Relaxed surfaces of V7O13 (P-1)

Miller indices refer to the conventional cell with roughly a = 5.4 Å, b = 7.0 Å, c = 11.1 Å, alpha = 84.1°, beta = 89.0°, gamma = 70.8°. A slab's termination, or an adsorbate's site, needn't be the most stable one. Unless it was free, the lattice is the bulk crystal's, which may come from another functional.

A (103) slab (78 O and 42 V atoms, net moment 54 μB), relaxed in RPBE with the first 78 atoms held:
120
Lattice="7.1103 0 0 -4.2822 19.3092 0 0 0 23.9787" pbc="T T F"
O 2.998 2.697 6.078
O -2.141 17.856 6.131
O 4.121 5.328 6.295
O 5.231 7.943 6.57
O -0.779 10.632 6.764
O 0.276 13.348 6.941
O 4.243 0.45 7.039
O 0.938 16.11 7.034
O 2.3 18.71 6.955
O 0.622 2.03 7.227
V 3.519 3.874 7.232
O 5.435 3.092 7.256
V 0.609 17.909 7.291
V 2.555 1.394 7.408
O 1.718 4.729 7.424
V -3.155 17.951 7.407
V 5.978 1.31 7.524
O -0.563 5.708 7.477
V 4.671 6.459 7.508
O 0.559 8.374 7.628
V 0.025 3.893 7.737
O 2.855 7.372 7.65
V -1.291 9.137 7.699
O 1.697 11.036 7.759
V 1.143 6.552 7.882
O 4.023 10.022 7.941
V -0.139 11.781 7.922
V 0.926 14.573 7.976
V 2.261 9.186 8.052
O 2.755 13.73 8.106
O -3.259 16.392 8.219
V 3.393 11.775 8.282
V -2.556 14.591 8.28
O -1.951 12.705 8.36
O -2.41 19.149 8.464
O 3.04 2.517 8.694
O 4.169 5.159 8.902
O -0.731 15.142 8.874
O 5.355 7.822 9.139
O 0.461 17.803 9.084
O 5.9 1.149 9.285
O -0.599 10.477 9.341
O -0.025 3.813 9.523
O 0.593 13.138 9.551
O 1.113 6.488 9.693
O 2.207 9.154 9.919
O 1.78 15.534 10.03
O 3.011 11.829 10.176
O -2.905 14.51 10.207
V 2.432 13.628 10.315
V -1.106 13.727 10.381
V -0.045 16.466 10.408
O 2.881 18.196 10.429
O -1.844 17.163 10.501
O 1.206 1.553 10.649
V -3.603 16.456 10.551
V 1.057 19.003 10.57
O 3.584 0.499 10.655
V 2.98 2.368 10.739
V 6.535 2.368 10.739
V -2.444 19.051 10.722
O 4.754 3.183 10.829
O 2.376 4.237 10.824
V 4.121 4.994 10.756
V 0.62 5.042 10.909
V 5.28 7.589 10.928
O -1.204 5.849 11.049
O 3.522 6.882 10.977
V 1.722 7.579 11.071
V 2.783 10.318 11.098
V -0.755 10.417 11.163
O 4.583 9.535 11.272
O -1.333 12.216 11.302
O -0.102 8.512 11.449
O -0.529 14.891 11.559
O 0.564 17.557 11.786
O 1.085 10.907 11.928
O 5.985 0.923 11.956
O 2.246 13.536 12.096
O 0.024 3.602 12.195
O 3.409 16.179 12.308
O 1.204 6.214 12.374
O 2.409 8.847 12.585
O -2.524 18.823 12.597
O 2.913 2.205 12.788
O 4.085 4.888 13.018
O 3.615 11.323 13.101
V 4.227 9.439 13.192
V -1.727 12.258 13.193
O 4.941 7.643 13.26
O -1.085 10.306 13.369
V -0.592 14.85 13.427
V 0.748 9.445 13.488
V 1.796 12.236 13.539
O -2.359 14.013 13.524
V 0.53 17.485 13.597
V 5.928 0.835 13.742
O -0.034 12.999 13.719
V 2.961 14.902 13.779
O 1.114 15.661 13.842
O -1.183 16.663 13.84
V -0.03 3.418 13.956
V -2.991 17.598 13.99
O 2.232 18.326 14.015
O 4.23 0 14.05
V 3.4 3.333 14.072
V 4.831 6.086 14.075
O 0.521 1.635 14.216
V 1.062 6.117 14.175
V 2.437 0.864 14.258
O 5.33 2.692 14.258
O 1.711 4.274 14.436
O 0.737 7.912 14.434
O -0.628 5.322 14.53
O 1.399 10.673 14.525
O 2.447 13.404 14.686
O -3.559 16.091 14.903
O -2.449 18.709 15.21
O 2.957 2.032 15.414
O 3.82 6.182 15.351

A (103) slab with N added as an adsorbate (1 N, 78 O and 42 V atoms, net moment 51 μB), relaxed in RPBE with the first 78 atoms held:
121
Lattice="7.1103 0 0 2.8281 19.3092 0 0 0 23.9787" pbc="T T F"
O 2.998 2.697 6.078
O 4.969 17.856 6.131
O 4.121 5.328 6.295
O 5.231 7.943 6.57
O 6.331 10.632 6.764
O 7.386 13.348 6.941
O 4.243 0.45 7.039
O 8.049 16.11 7.034
O 9.41 18.71 6.955
O 0.622 2.03 7.227
V 3.519 3.874 7.232
O 5.435 3.092 7.256
V 7.72 17.909 7.291
V 2.555 1.394 7.408
O 1.718 4.729 7.424
V 3.955 17.951 7.407
V 5.978 1.31 7.524
O 6.547 5.708 7.477
V 4.671 6.459 7.508
O 7.669 8.374 7.628
V 7.135 3.893 7.737
O 2.855 7.372 7.65
V 5.819 9.137 7.699
O 1.697 11.036 7.759
V 1.143 6.552 7.882
O 4.023 10.022 7.941
V 6.971 11.781 7.922
V 8.036 14.573 7.976
V 2.261 9.186 8.052
O 2.755 13.73 8.106
O 3.851 16.392 8.219
V 3.393 11.775 8.282
V 4.555 14.591 8.28
O 5.16 12.705 8.36
O 4.7 19.149 8.464
O 3.04 2.517 8.694
O 4.169 5.159 8.902
O 6.38 15.142 8.874
O 5.355 7.822 9.139
O 7.572 17.803 9.084
O 5.9 1.149 9.285
O 6.511 10.477 9.341
O 7.085 3.813 9.523
O 7.703 13.138 9.551
O 1.113 6.488 9.693
O 2.207 9.154 9.919
O 8.89 15.534 10.03
O 3.011 11.829 10.176
O 4.205 14.51 10.207
V 2.432 13.628 10.315
V 6.005 13.727 10.381
V 7.066 16.466 10.408
O 2.881 18.196 10.429
O 5.266 17.163 10.501
O 1.206 1.553 10.649
V 3.508 16.456 10.551
V 8.168 19.003 10.57
O 3.584 0.499 10.655
V 2.98 2.368 10.739
V 6.535 2.368 10.739
V 4.666 19.051 10.722
O 4.754 3.183 10.829
O 2.376 4.237 10.824
V 4.121 4.994 10.756
V 7.731 5.042 10.909
V 5.28 7.589 10.928
O 5.907 5.849 11.049
O 3.522 6.882 10.977
V 1.722 7.579 11.071
V 2.783 10.318 11.098
V 6.355 10.417 11.163
O 4.583 9.535 11.272
O 5.777 12.216 11.302
O 7.008 8.512 11.449
O 6.581 14.891 11.559
O 7.675 17.557 11.786
O 8.195 10.907 11.928
O 5.985 0.923 11.956
O 2.246 13.545 12.095
O 7.136 3.598 12.189
O 3.409 16.178 12.305
O 1.208 6.212 12.376
O 2.395 8.872 12.608
O 4.587 18.82 12.589
O 2.918 2.208 12.793
O 4.101 4.875 12.965
O 3.585 11.322 13.059
O 4.92 7.622 13.193
V 5.361 12.229 13.183
O 6.031 10.311 13.324
V 6.515 14.837 13.428
V 7.855 9.451 13.495
V 1.802 12.234 13.543
O 4.745 13.995 13.512
V 4.204 9.432 13.608
V 7.639 17.485 13.599
V 5.929 0.834 13.743
O 7.061 12.994 13.693
V 2.961 14.903 13.768
O 8.221 15.655 13.835
O 5.926 16.66 13.837
V 7.086 3.417 13.949
O 4.23 0.002 14.049
V 4.838 6.075 14.027
V 4.126 17.599 13.986
O 9.343 18.324 14.013
V 3.405 3.351 14.073
O 0.527 1.634 14.211
V 1.067 6.134 14.176
V 2.443 0.877 14.264
O 5.336 2.695 14.256
O 1.703 4.272 14.421
O 7.804 7.929 14.42
O 6.485 5.32 14.496
O 8.45 10.7 14.518
O 2.437 13.399 14.679
O 3.551 16.088 14.893
N 4.003 9.379 15.157
O 4.665 18.716 15.203
O 3.81 6.068 15.289
O 2.961 2.038 15.418

A (103) slab (78 O and 42 V atoms, net moment 54 μB), relaxed in RPBE with the first 48 atoms held:
120
Lattice="7.1103 0 0 -4.2822 19.3092 0 0 0 23.9787" pbc="T T F"
O -0.731 15.142 10.124
O 4.169 5.159 10.152
O 0.461 17.803 10.334
O 5.355 7.822 10.389
O 5.9 1.149 10.535
O -0.599 10.477 10.591
O -0.025 3.813 10.773
O 0.593 13.138 10.801
O 1.113 6.488 10.943
O 2.207 9.154 11.169
O 1.78 15.534 11.28
O 3.011 11.829 11.426
O -2.905 14.51 11.457
V 2.432 13.628 11.565
V -1.106 13.727 11.631
V -0.045 16.466 11.658
O 2.881 18.196 11.679
V -3.603 16.456 11.801
O -1.844 17.163 11.751
V 1.057 19.003 11.82
O 3.584 0.499 11.905
O 1.206 1.553 11.899
V 2.98 2.368 11.989
V 6.535 2.368 11.989
V 4.121 4.994 12.006
V -2.444 19.051 11.972
O 4.754 3.183 12.079
O 2.376 4.237 12.074
V 0.62 5.042 12.159
O 3.522 6.882 12.227
V 5.28 7.589 12.178
O -1.204 5.849 12.299
V 1.722 7.579 12.321
V 2.783 10.318 12.348
V -0.755 10.417 12.413
O 4.583 9.535 12.522
O -1.333 12.216 12.552
O -0.102 8.512 12.699
O -0.529 14.891 12.809
O 0.564 17.557 13.036
O 5.985 0.923 13.206
O 1.085 10.907 13.178
O 0.06 3.587 13.443
O 2.277 13.568 13.388
O 1.216 6.242 13.645
O 3.433 16.223 13.589
O -2.492 18.887 13.827
O 2.408 8.903 13.855
O 2.998 2.697 7.329
O -2.138 17.855 7.386
O 4.121 5.327 7.545
O 5.231 7.942 7.819
O -0.779 10.632 8.013
O 0.276 13.349 8.191
O 2.3 18.71 8.203
O 4.244 0.45 8.29
O 0.937 16.112 8.284
O 0.622 2.029 8.477
O 5.436 3.091 8.507
V 3.519 3.874 8.483
V 0.609 17.908 8.541
V 2.555 1.392 8.658
O 1.718 4.729 8.674
O -0.563 5.708 8.726
V -3.156 17.951 8.658
V 5.979 1.309 8.774
V 4.671 6.459 8.758
O 2.855 7.372 8.9
O 0.559 8.374 8.878
V -1.292 9.136 8.948
V 0.025 3.892 8.987
O 1.697 11.035 9.009
V 1.142 6.552 9.132
O 4.023 10.021 9.191
V -0.139 11.78 9.172
V 0.925 14.573 9.226
V 2.261 9.186 9.302
O 2.755 13.73 9.357
V 3.393 11.775 9.531
V -2.556 14.59 9.531
O -3.26 16.391 9.47
O -1.95 12.704 9.61
O -2.41 19.149 9.715
O 3.04 2.516 9.944
O 2.92 2.22 14.034
O 4.088 4.896 14.264
V 4.233 9.455 14.448
O 3.628 11.341 14.369
V -1.716 12.27 14.447
O 4.937 7.654 14.508
O -1.077 10.316 14.622
V -0.583 14.859 14.677
V 0.752 9.472 14.753
V 1.817 12.265 14.806
O -2.346 14.024 14.788
V 0.535 17.493 14.847
V 5.934 0.844 14.992
O -0.02 13.01 14.969
V 2.969 14.909 15.031
O 1.119 15.672 15.101
O -1.177 16.673 15.079
V -0.019 3.427 15.205
V -2.994 17.587 15.221
O 4.241 0.007 15.304
V 3.404 3.344 15.321
V 4.833 6.095 15.32
O 2.241 18.337 15.252
V 1.069 6.138 15.438
V 2.441 0.862 15.496
O 0.524 1.645 15.472
O 5.338 2.707 15.502
O 1.716 4.286 15.689
O 0.74 7.934 15.695
O -0.622 5.335 15.776
O 1.401 10.697 15.788
O 2.457 13.413 15.965
O -3.553 16.103 16.16
O -2.443 18.718 16.434
O 2.962 2.039 16.65
O 3.816 6.19 16.593

A (103) slab (78 O and 42 V atoms, net moment 54 μB), relaxed in RPBE with the first 71 atoms held:
120
Lattice="7.1103 0 0 -4.2822 19.3092 0 0 0 23.9787" pbc="T T F"
O 2.998 2.697 6.079
O -2.138 17.855 6.136
O 4.121 5.327 6.295
O 5.231 7.942 6.569
O -0.779 10.632 6.763
O 0.276 13.349 6.941
O 4.244 0.45 7.04
O 0.937 16.112 7.034
O 2.3 18.71 6.953
O 0.622 2.029 7.227
V 3.519 3.874 7.233
O 5.436 3.091 7.257
V 0.609 17.908 7.291
V 2.555 1.392 7.408
O 1.718 4.729 7.424
V -3.156 17.951 7.408
V 5.979 1.309 7.524
O -0.563 5.708 7.476
V 4.671 6.459 7.508
O 2.855 7.372 7.65
O 0.559 8.374 7.628
V 0.025 3.892 7.737
V -1.292 9.136 7.698
O 1.697 11.035 7.759
V 1.142 6.552 7.882
O 4.023 10.021 7.941
V -0.139 11.78 7.922
V 0.925 14.573 7.976
V 2.261 9.186 8.052
O 2.755 13.73 8.107
O -3.26 16.391 8.22
V 3.393 11.775 8.281
V -2.556 14.59 8.281
O -1.95 12.704 8.36
O -2.41 19.149 8.465
O 3.04 2.516 8.694
O 4.169 5.159 8.902
O -0.731 15.142 8.874
O 5.355 7.822 9.139
O 0.461 17.803 9.084
O 5.9 1.149 9.285
O -0.599 10.477 9.341
O -0.025 3.813 9.523
O 0.593 13.138 9.551
O 1.113 6.488 9.693
O 2.207 9.154 9.919
O 1.78 15.534 10.03
O 3.011 11.829 10.176
O -2.905 14.51 10.207
V 2.432 13.628 10.315
V -1.106 13.727 10.381
V -0.045 16.466 10.408
O 2.881 18.196 10.429
O -1.844 17.163 10.501
O 1.206 1.553 10.649
V -3.603 16.456 10.551
V 1.057 19.003 10.57
O 3.584 0.499 10.655
V 2.98 2.368 10.739
V 6.535 2.368 10.739
V -2.444 19.051 10.722
O 4.754 3.183 10.829
O 2.376 4.237 10.824
V 4.121 4.994 10.756
V 0.62 5.042 10.909
V 5.28 7.589 10.928
O -1.204 5.849 11.049
O 3.522 6.882 10.977
V 1.722 7.579 11.071
V 2.783 10.318 11.098
V -0.755 10.417 11.163
O 4.592 9.537 11.288
O -0.129 8.501 11.478
O -1.408 12.239 11.473
O -0.498 14.965 11.651
O 0.568 17.594 11.837
O 1.033 10.871 11.932
O 5.952 0.945 11.996
O 2.23 13.512 12.103
O 0.022 3.606 12.197
O 3.402 16.167 12.32
O 1.203 6.216 12.375
O 2.405 8.857 12.587
O -2.525 18.822 12.611
O 2.913 2.213 12.798
O 4.083 4.895 13.015
V 4.222 9.455 13.206
O 3.603 11.331 13.17
O 4.919 7.651 13.28
V -1.74 12.264 13.292
O -1.102 10.302 13.436
V 0.739 9.462 13.503
V -0.587 14.879 13.462
V 1.794 12.271 13.567
O -2.351 14.037 13.596
V 0.532 17.51 13.627
V 5.919 0.854 13.769
O -0.044 13.025 13.791
V 2.973 14.94 13.803
O 1.112 15.685 13.894
O -1.181 16.678 13.893
V -0.032 3.433 13.959
V -2.987 17.629 14.014
O 2.231 18.346 14.046
O 4.227 0.014 14.093
V 3.397 3.351 14.077
V 4.824 6.09 14.082
O 0.518 1.65 14.229
V 1.057 6.13 14.173
V 2.434 0.889 14.276
O 5.328 2.709 14.278
O 1.705 4.287 14.437
O 0.74 7.915 14.446
O -0.63 5.332 14.529
O 1.388 10.689 14.534
O 2.445 13.43 14.707
O -3.562 16.12 14.934
O -2.457 18.736 15.236
O 2.952 2.057 15.43
O 3.816 6.161 15.363

A (103) slab with CO added as an adsorbate (1 C, 79 O and 42 V atoms, net moment 54 μB), relaxed in RPBE with the first 71 atoms held:
122
Lattice="7.1103 0 0 2.8281 19.3092 0 0 0 23.9787" pbc="T T F"
O 2.998 2.697 6.079
O 4.972 17.855 6.136
O 4.121 5.327 6.295
O 5.231 7.942 6.569
O 6.331 10.632 6.763
O 7.386 13.349 6.941
O 4.244 0.45 7.04
O 8.048 16.112 7.034
O 9.41 18.71 6.953
O 0.622 2.029 7.227
V 3.519 3.874 7.233
O 5.436 3.091 7.257
V 7.719 17.908 7.291
V 2.555 1.392 7.408
O 1.718 4.729 7.424
V 3.955 17.951 7.408
V 5.979 1.309 7.524
O 6.547 5.708 7.476
V 4.671 6.459 7.508
O 2.855 7.372 7.65
O 7.669 8.374 7.628
V 7.136 3.892 7.737
V 5.819 9.136 7.698
O 1.697 11.035 7.759
V 1.142 6.552 7.882
O 4.023 10.021 7.941
V 6.971 11.78 7.922
V 8.036 14.573 7.976
V 2.261 9.186 8.052
O 2.755 13.73 8.107
O 3.85 16.391 8.22
V 3.393 11.775 8.281
V 4.555 14.59 8.281
O 5.16 12.704 8.36
O 4.7 19.149 8.465
O 3.04 2.516 8.694
O 4.169 5.159 8.902
O 6.38 15.142 8.874
O 5.355 7.822 9.139
O 7.572 17.803 9.084
O 5.9 1.149 9.285
O 6.511 10.477 9.341
O 7.085 3.813 9.523
O 7.703 13.138 9.551
O 1.113 6.488 9.693
O 2.207 9.154 9.919
O 8.89 15.534 10.03
O 3.011 11.829 10.176
O 4.205 14.51 10.207
V 2.432 13.628 10.315
V 6.005 13.727 10.381
V 7.066 16.466 10.408
O 2.881 18.196 10.429
O 5.266 17.163 10.501
O 1.206 1.553 10.649
V 3.508 16.456 10.551
V 8.168 19.003 10.57
O 3.584 0.499 10.655
V 2.98 2.368 10.739
V 6.535 2.368 10.739
V 4.666 19.051 10.722
O 4.754 3.183 10.829
O 2.376 4.237 10.824
V 4.121 4.994 10.756
V 7.731 5.042 10.909
V 5.28 7.589 10.928
O 5.907 5.849 11.049
O 3.522 6.882 10.977
V 1.722 7.579 11.071
V 2.783 10.318 11.098
V 6.355 10.417 11.163
O 4.585 9.551 11.306
O 6.994 8.503 11.465
O 5.707 12.24 11.458
O 6.611 14.966 11.649
O 7.678 17.594 11.837
O 8.148 10.878 11.916
O 5.952 0.945 11.996
O 2.22 13.524 12.101
O 7.134 3.603 12.196
O 3.399 16.17 12.322
O 1.208 6.215 12.374
O 2.409 8.873 12.595
O 4.585 18.821 12.61
O 2.913 2.207 12.799
O 4.085 4.878 12.99
O 3.581 11.353 13.117
O 4.941 7.628 13.202
V 5.351 12.259 13.267
V 4.234 9.455 13.369
O 6.031 10.31 13.392
V 7.859 9.458 13.488
V 6.514 14.875 13.46
V 8.9 12.276 13.556
O 4.749 14.034 13.584
V 7.639 17.509 13.627
V 5.917 0.85 13.769
O 7.048 13.022 13.779
V 2.966 14.942 13.798
O 8.215 15.681 13.893
O 5.925 16.676 13.891
V 7.081 3.429 13.957
V 4.835 6.084 14.03
V 4.122 17.625 14.01
O 9.339 18.343 14.046
O 4.225 0.012 14.094
V 3.399 3.344 14.078
O 0.518 1.646 14.229
V 1.064 6.131 14.172
V 2.431 0.885 14.278
O 5.328 2.708 14.279
O 1.707 4.285 14.437
O 7.843 7.923 14.438
O 6.481 5.333 14.511
O 8.483 10.698 14.521
O 2.435 13.423 14.703
O 3.543 16.114 14.932
O 4.652 18.732 15.235
O 3.82 6.181 15.305
O 2.95 2.052 15.432
C 3.949 9.406 15.428
O 3.839 9.42 16.569

A (103) slab (104 O and 56 V atoms, net moment 72 μB), relaxed in r2SCAN:
160
Lattice="6.992 0 0 2.8085 19.1146 0 0 0 26.6856" pbc="T T F"
O 2.971 2.809 7.425
O 4.135 5.397 7.427
O 5.231 8.001 7.674
O 5.532 17.605 7.759
O 6.294 10.667 7.863
O 8.008 16.085 8.035
O 7.343 13.329 8.058
O 9.234 18.629 8.149
O 4.162 0.652 8.305
O 0.642 2.158 8.424
V 3.62 4.12 8.388
O 5.399 3.18 8.465
V 3.982 17.881 8.541
V 7.342 17.903 8.452
O 1.775 4.826 8.646
V 2.499 1.619 8.716
O 6.53 5.774 8.651
V 4.747 6.683 8.654
V 5.905 1.355 8.761
O 2.875 7.425 8.836
O 7.622 8.39 8.803
V 5.848 9.295 8.805
O 1.725 10.985 8.888
V 7.074 3.967 8.966
O 3.994 10.018 9.044
V 7 11.928 8.974
V 7.985 14.77 9.065
V 1.194 6.58 9.154
O 2.725 13.65 9.191
V 2.277 9.175 9.304
V 4.499 14.581 9.326
V 3.388 11.757 9.408
O 3.706 16.317 9.384
O 5.174 12.686 9.535
O 1.763 0.052 9.612
O 3.013 2.614 9.939
O 6.271 15.083 9.887
O 4.152 5.152 9.957
O 7.376 17.721 10.148
O 5.309 7.772 10.206
O 6.42 10.386 10.376
O 5.875 1.229 10.463
O 7.034 3.837 10.691
O 7.556 12.937 10.651
O 1.11 6.453 10.887
O 8.623 15.425 10.897
O 2.191 9.082 11.05
O 3.078 11.738 11.18
O 4.102 14.421 11.222
V 2.3 13.536 11.282
V 5.862 13.446 11.424
V 3.412 16.357 11.437
V 6.837 16.241 11.504
O 5.175 17.069 11.515
O 2.792 18.103 11.466
O 3.53 0.577 11.749
V 4.585 18.938 11.714
V 8.052 18.89 11.734
O 1.212 1.65 11.823
V 4.106 5.016 11.79
V 2.964 2.431 11.996
V 6.472 2.425 12.009
O 4.721 3.211 11.984
O 2.383 4.256 11.981
V 5.222 7.574 11.987
O 3.488 6.822 12.063
V 6.28 10.337 12.126
V 7.606 4.998 12.211
O 5.835 5.801 12.163
V 1.779 7.57 12.325
O 4.564 9.456 12.334
V 2.846 10.329 12.383
O 5.573 12.125 12.493
O 6.451 14.762 12.542
O 6.939 8.48 12.558
O 7.534 17.4 12.816
O 8.014 10.868 12.96
O 5.898 0.967 13.087
O 2.224 13.5 13.101
O 3.338 16.075 13.284
O 7.118 3.61 13.401
O 1.24 6.184 13.584
O 4.559 18.718 13.599
O 2.443 8.816 13.726
O 2.922 2.285 13.869
O 4.005 4.922 14.143
O 3.518 11.205 14.127
O 4.883 7.56 14.192
V 7.611 9.355 14.303
O 5.892 10.229 14.351
V 8.677 12.114 14.361
O 4.621 13.883 14.523
V 2.851 14.686 14.475
V 4.176 9.348 14.559
O 6.968 12.862 14.623
V 5.234 12.111 14.698
O 8.073 15.428 14.705
O 5.735 16.474 14.702
V 3.985 17.259 14.677
V 7.492 17.254 14.69
V 6.351 14.668 14.895
O 9.245 18.034 14.862
O 6.926 19.107 14.936
V 5.872 0.746 14.972
V 2.404 0.795 14.951
O 0.673 1.581 15.22
O 5.282 2.615 15.171
V 7.044 3.328 15.249
V 3.62 3.444 15.182
V 4.594 6.238 15.262
V 1.164 6.149 15.404
O 6.354 5.263 15.464
O 7.378 7.946 15.506
O 8.266 10.602 15.636
O 1.833 4.26 15.789
O 2.355 13.232 15.799
O 2.901 6.747 16.035
O 3.422 15.847 15.994
O 4.582 18.455 16.223
O 4.037 9.299 16.31
O 3.081 1.964 16.538
O 5.147 11.913 16.479
O 6.305 14.533 16.729
O 7.444 17.07 16.746
O 4.185 4.601 16.799
O 5.885 0.518 17.074
O 5.282 6.999 17.151
O 6.751 3.367 17.302
V 7.069 7.927 17.277
V 5.958 5.104 17.36
V 8.179 10.51 17.382
O 7.732 6.034 17.495
V 2.271 13.105 17.532
V 2.472 4.915 17.621
O 6.462 9.667 17.642
V 3.456 7.756 17.712
V 3.383 15.717 17.719
O 1.74 8.699 17.798
V 4.608 10.39 17.88
O 2.835 11.295 17.882
O 7.581 12.26 17.85
V 4.551 18.329 17.924
V 5.709 13.001 18.031
O 3.927 13.911 18.034
O 8.681 14.859 18.04
V 7.958 18.065 17.97
V 6.475 1.803 18.145
V 3.114 1.781 18.233
O 5.057 16.505 18.22
V 6.837 15.565 18.298
O 2.822 17.526 18.261
O 6.295 19.032 18.381
O 1.223 1.055 18.536
O 3.113 6.356 18.627
O 2.449 3.6 18.65
O 4.163 9.018 18.823
O 4.925 2.08 18.926
O 5.226 11.684 19.011
O 6.321 14.288 19.259
O 7.486 16.876 19.261

A (103) slab (104 O and 56 V atoms, net moment 72 μB), relaxed in r2SCAN:
160
Lattice="6.992 0 0 2.8085 19.1146 0 0 0 26.3179" pbc="T T F"
O 2.905 18.888 7.247
O 3.51 12.189 7.442
O 0.844 2.86 7.508
O 2.381 9.545 7.454
O 4.555 14.853 7.671
O 3.396 1.153 7.924
O 4.584 3.71 7.915
O 5.607 17.495 7.853
O 2.327 4.951 8.066
V 2.728 2.978 8.166
O 5.908 6.32 8.172
V 6.303 2.863 8.297
O 3.593 7.37 8.314
O 4.822 9.95 8.434
V 3.029 10.895 8.412
O 7.069 8.943 8.492
V 4.095 5.541 8.554
O 8.155 11.617 8.642
O 5.897 12.569 8.607
V 4.116 13.492 8.624
V 7.595 5.519 8.671
O 6.97 15.17 8.703
V 5.334 8.137 8.772
V 1.941 8.395 8.758
V 5.257 16.123 8.777
V 9.721 18.76 8.807
V 6.468 10.765 8.948
O 2.255 14.211 8.858
V 6.199 18.92 8.913
O 7.957 17.843 9.032
V 7.538 13.366 9.116
V 8.621 15.953 9.225
O 6.122 1.379 9.263
O 3.403 16.896 9.338
O 6.889 4.117 9.542
O 1.243 6.85 9.644
O 1.649 0.143 9.723
O 2.76 2.821 9.947
O 2.464 9.394 9.969
O 3.572 11.948 9.991
O 4.093 5.381 10.246
O 4.663 14.56 10.184
O 5.804 17.156 10.418
O 5.268 8.025 10.485
O 4.051 0.493 10.738
O 6.371 10.643 10.683
O 7.424 13.258 10.861
O 8.304 15.92 10.996
V 4.022 17.669 11.146
V 7.562 17.736 11.094
O 9.302 18.593 11.107
V 2.275 1.394 11.232
V 5.835 1.387 11.278
O 5.178 3.134 11.329
O 0.577 2.13 11.38
V 3.414 3.893 11.498
O 1.719 4.773 11.54
V 6.946 3.956 11.605
O 6.434 5.84 11.606
V 1.201 6.615 11.774
V 4.71 6.583 11.798
O 2.963 7.379 11.812
O 7.601 8.44 11.815
V 3.478 11.773 11.791
O 1.758 11.034 11.929
V 4.506 14.53 11.939
V 5.859 9.199 12.014
O 4.106 10.026 12.032
V 2.348 9.177 12.085
V 7.022 11.745 12.141
O 2.796 13.636 12.148
V 8.063 14.509 12.196
O 3.818 16.322 12.209
O 5.172 12.661 12.382
O 4.658 18.976 12.363
O 2.929 2.472 12.655
O 6.237 15.05 12.775
O 4.114 5.12 12.852
O 7.386 17.669 12.918
O 5.745 1.143 13.148
O 5.336 7.796 13.17
O 6.504 10.384 13.4
O 6.967 3.819 13.466
O 7.653 13.003 13.543
O 1.16 6.467 13.663
O 8.717 15.393 13.936
O 2.24 9.077 13.955
O 3.08 11.731 14.108
V 5.827 13.545 14.122
O 4.102 14.417 14.17
V 6.868 16.308 14.177
V 4.55 18.876 14.233
O 2.791 18.027 14.286
V 8.031 18.854 14.304
V 2.392 13.523 14.379
O 5.14 17.02 14.389
O 3.48 0.499 14.503
O 1.126 1.56 14.506
V 2.888 2.323 14.544
V 6.371 2.356 14.52
V 3.42 16.28 14.527
O 4.648 3.098 14.712
V 4.135 4.983 14.713
O 2.37 4.165 14.778
V 7.667 5.046 14.82
O 3.513 6.809 14.938
O 5.903 5.805 14.989
V 5.246 7.551 15.04
V 1.814 7.545 15.086
O 4.587 9.461 15.211
V 6.328 10.317 15.224
V 2.876 10.384 15.172
O 5.586 12.133 15.322
O 6.466 14.795 15.457
O 7.03 8.446 15.58
O 7.519 17.41 15.635
O 5.813 0.913 15.833
O 8.086 10.897 15.9
O 6.988 3.558 16.072
O 2.234 13.493 16.134
O 3.326 16.106 16.326
O 4.433 18.66 16.349
O 1.329 6.117 16.371
O 2.44 8.796 16.595
O 2.846 2.088 16.674
O 4.192 4.822 16.775
O 3.495 11.158 16.98
O 4.96 7.56 17.055
V 5.269 12.1 17.093
V 6.351 14.687 17.202
O 5.933 10.21 17.286
V 7.69 9.133 17.405
V 7.421 17.288 17.37
V 5.747 0.801 17.546
V 4.168 9.294 17.511
V 8.633 11.931 17.541
O 4.642 13.842 17.459
V 2.148 0.543 17.56
V 3.486 3.419 17.647
O 6.919 12.883 17.615
V 2.782 14.561 17.694
O 7.993 15.485 17.71
O 5.735 16.436 17.676
V 6.986 3.398 17.764
O 6.82 19.11 17.826
V 3.869 17.159 17.906
O 9.068 18.104 17.884
O 0.496 1.569 18.003
V 4.778 6.076 18.021
O 5.174 2.619 18.146
V 1.361 5.961 18.152
O 1.762 3.988 18.252
O 6.497 5.229 18.403
O 7.685 7.786 18.394
O 8.283 10.559 18.464
O 2.343 13.2 18.647
O 3.245 6.079 18.81
O 3.388 15.864 18.875
O 4.517 18.508 18.864
O 3.993 9.165 19.071
